Relaxed structures from a DFT study of Ge (Fd-3m); in compression along [110]

They can include metastable forms, forms that only their symmetry keeps from distorting, and reference structures, such as a clean host or a free molecule. Many lattices were held, and may come from another functional.

The crystal (Ge), relaxed in r2SCAN with its compressive strain held at 0.8% and its other strains free:
{"group": "Imma", "cell": {"a": 3.985, "b": 4.018, "c": 5.697}, "sites": [["Ge", "4e", 0, 0.25, 0.6245]]}

The crystal (Ge), relaxed in r2SCAN with its compressive strain held at 2% and its other strains free:
{"group": "Imma", "cell": {"a": 3.937, "b": 4.019, "c": 5.719}, "sites": [["Ge", "4e", 0, 0.25, 0.6237]]}

The crystal (Ge), relaxed in r2SCAN with its compressive strain held at 4% and its other strains free:
{"group": "Imma", "cell": {"a": 3.856, "b": 4.023, "c": 5.756}, "sites": [["Ge", "4e", 0, 0.25, 0.8777]]}

The crystal (Ge), relaxed in r2SCAN with its compressive strain held at 6% and its other strains free:
{"group": "Imma", "cell": {"a": 3.776, "b": 4.028, "c": 5.791}, "sites": [["Ge", "4e", 0, 0.25, 0.8792]]}

The crystal (Ge), relaxed in r2SCAN with its compressive strain held at 8% and its other strains free:
{"group": "Imma", "cell": {"a": 3.696, "b": 4.03, "c": 5.839}, "sites": [["Ge", "4e", 0, 0.25, 0.6194]]}

The crystal (Ge), relaxed in r2SCAN with its compressive strain held at 10% and its other strains free:
{"group": "Imma", "cell": {"a": 3.615, "b": 4.042, "c": 5.878}, "sites": [["Ge", "4e", 0, 0.25, 0.8827]]}

The crystal (Ge), relaxed in r2SCAN with its compressive strain held at 12% and its other strains free:
{"group": "Imma", "cell": {"a": 3.535, "b": 4.064, "c": 5.915}, "sites": [["Ge", "4e", 0, 0.25, 0.8851]]}

The crystal (Ge), relaxed in r2SCAN with its compressive strain held at 14% and its other strains free:
{"group": "Imma", "cell": {"a": 3.455, "b": 4.104, "c": 5.931}, "sites": [["Ge", "4e", 0, 0.25, 0.6117]]}

The crystal (Ge), relaxed in r2SCAN with its compressive strain held at 16% and its other strains free:
{"group": "Imma", "cell": {"a": 3.374, "b": 4.234, "c": 5.916}, "sites": [["Ge", "4e", 0, 0.25, 0.8948]]}

The crystal (Ge), relaxed in r2SCAN with its compressive strain held at 15.5% and its other strains free:
{"group": "Imma", "cell": {"a": 3.394, "b": 4.158, "c": 5.95}, "sites": [["Ge", "4e", 0, 0.25, 0.8916]]}

The crystal (Ge), relaxed in r2SCAN with its compressive strain held at 15% and its other strains free:
{"group": "Imma", "cell": {"a": 3.414, "b": 4.138, "c": 5.94}, "sites": [["Ge", "4e", 0, 0.25, 0.8905]]}

The crystal (Ge), relaxed in PBEsol with its compressive strain held at 0.8% and its other strains free:
{"group": "Imma", "cell": {"a": 3.981, "b": 4.014, "c": 5.693}, "sites": [["Ge", "4e", 0, 0.25, 0.8755]]}

The crystal (Ge), relaxed in PBEsol with its compressive strain held at 2% and its other strains free:
{"group": "Imma", "cell": {"a": 3.933, "b": 4.016, "c": 5.718}, "sites": [["Ge", "4e", 0, 0.25, 0.6236]]}

The crystal (Ge), relaxed in PBEsol with its compressive strain held at 4% and its other strains free:
{"group": "Imma", "cell": {"a": 3.852, "b": 4.02, "c": 5.757}, "sites": [["Ge", "4e", 0, 0.25, 0.8779]]}

The crystal (Ge), relaxed in PBEsol with its compressive strain held at 6% and its other strains free:
{"group": "Imma", "cell": {"a": 3.772, "b": 4.028, "c": 5.796}, "sites": [["Ge", "4e", 0, 0.25, 0.8797]]}

The crystal (Ge), relaxed in PBEsol with its compressive strain held at 8% and its other strains free:
{"group": "Imma", "cell": {"a": 3.692, "b": 4.034, "c": 5.844}, "sites": [["Ge", "4e", 0, 0.25, 0.8814]]}

The crystal (Ge), relaxed in PBEsol with its compressive strain held at 10% and its other strains free:
{"group": "Imma", "cell": {"a": 3.612, "b": 4.049, "c": 5.891}, "sites": [["Ge", "4e", 0, 0.25, 0.6165]]}

The crystal (Ge), relaxed in PBEsol with its compressive strain held at 12% and its other strains free:
{"group": "Imma", "cell": {"a": 3.531, "b": 4.082, "c": 5.918}, "sites": [["Ge", "4e", 0, 0.25, 0.8865]]}

The crystal (Ge), relaxed in PBEsol with its compressive strain held at 16% and its other strains free:
{"group": "Imma", "cell": {"a": 3.371, "b": 4.359, "c": 5.839}, "sites": [["Ge", "4e", 0, 0.25, 0.599]]}

The crystal (Ge), relaxed in PBEsol with its compressive strain held at 15% and its other strains free:
{"group": "Imma", "cell": {"a": 3.411, "b": 4.233, "c": 5.908}, "sites": [["Ge", "4e", 0, 0.25, 0.8947]]}

The crystal (Ge), relaxed in PBEsol with its compressive strain held at 14.5% and its other strains free:
{"group": "Imma", "cell": {"a": 3.431, "b": 4.157, "c": 5.949}, "sites": [["Ge", "4e", 0, 0.25, 0.6083]]}

The crystal (Ge), relaxed in PBEsol with its compressive strain held at 14% and its other strains free:
{"group": "Imma", "cell": {"a": 3.451, "b": 4.139, "c": 5.941}, "sites": [["Ge", "4e", 0, 0.25, 0.8904]]}

The crystal (Ge), relaxed in PBEsol with its compressive strain held at 13.52% and its other strains free:
{"group": "Imma", "cell": {"a": 3.47, "b": 4.125, "c": 5.93}, "sites": [["Ge", "4e", 0, 0.25, 0.8895]]}

The crystal (Ge), relaxed in RPBE with its compressive strain held at 0.8% and its other strains free:
{"group": "Imma", "cell": {"a": 4.081, "b": 4.114, "c": 5.831}, "sites": [["Ge", "4e", 0, 0.25, 0.6245]]}

The crystal (Ge), relaxed in RPBE with its compressive strain held at 2% and its other strains free:
{"group": "Imma", "cell": {"a": 4.032, "b": 4.115, "c": 5.854}, "sites": [["Ge", "4e", 0, 0.25, 0.8763]]}

The crystal (Ge), relaxed in RPBE with its compressive strain held at 4% and its other strains free:
{"group": "Imma", "cell": {"a": 3.949, "b": 4.119, "c": 5.893}, "sites": [["Ge", "4e", 0, 0.25, 0.8776]]}

The crystal (Ge), relaxed in RPBE with its compressive strain held at 6% and its other strains free:
{"group": "Imma", "cell": {"a": 3.867, "b": 4.123, "c": 5.933}, "sites": [["Ge", "4e", 0, 0.25, 0.879]]}

The crystal (Ge), relaxed in RPBE with its compressive strain held at 8% and its other strains free:
{"group": "Imma", "cell": {"a": 3.785, "b": 4.129, "c": 5.97}, "sites": [["Ge", "4e", 0, 0.25, 0.8806]]}

The crystal (Ge), relaxed in RPBE with its compressive strain held at 10% and its other strains free:
{"group": "Imma", "cell": {"a": 3.703, "b": 4.143, "c": 6.02}, "sites": [["Ge", "4e", 0, 0.25, 0.8828]]}

The crystal (Ge), relaxed in RPBE with its compressive strain held at 12% and its other strains free:
{"group": "Imma", "cell": {"a": 3.62, "b": 4.167, "c": 6.068}, "sites": [["Ge", "4e", 0, 0.25, 0.885]]}

The crystal (Ge), relaxed in RPBE with its compressive strain held at 16% and its other strains free:
{"group": "Imma", "cell": {"a": 3.456, "b": 4.309, "c": 6.153}, "sites": [["Ge", "4e", 0, 0.25, 0.8933]]}

The crystal (Ge), relaxed in RPBE with its compressive strain held at 15% and its other strains free:
{"group": "Imma", "cell": {"a": 3.497, "b": 4.248, "c": 6.133}, "sites": [["Ge", "4e", 0, 0.25, 0.8905]]}

The crystal (Ge), relaxed in RPBE with its compressive strain held at 14% and its other strains free:
{"group": "Imma", "cell": {"a": 3.538, "b": 4.214, "c": 6.11}, "sites": [["Ge", "4e", 0, 0.25, 0.8884]]}

The crystal (Ge), relaxed in RPBE with its compressive strain held at 13% and its other strains free:
{"group": "Imma", "cell": {"a": 3.579, "b": 4.185, "c": 6.093}, "sites": [["Ge", "4e", 0, 0.25, 0.6135]]}
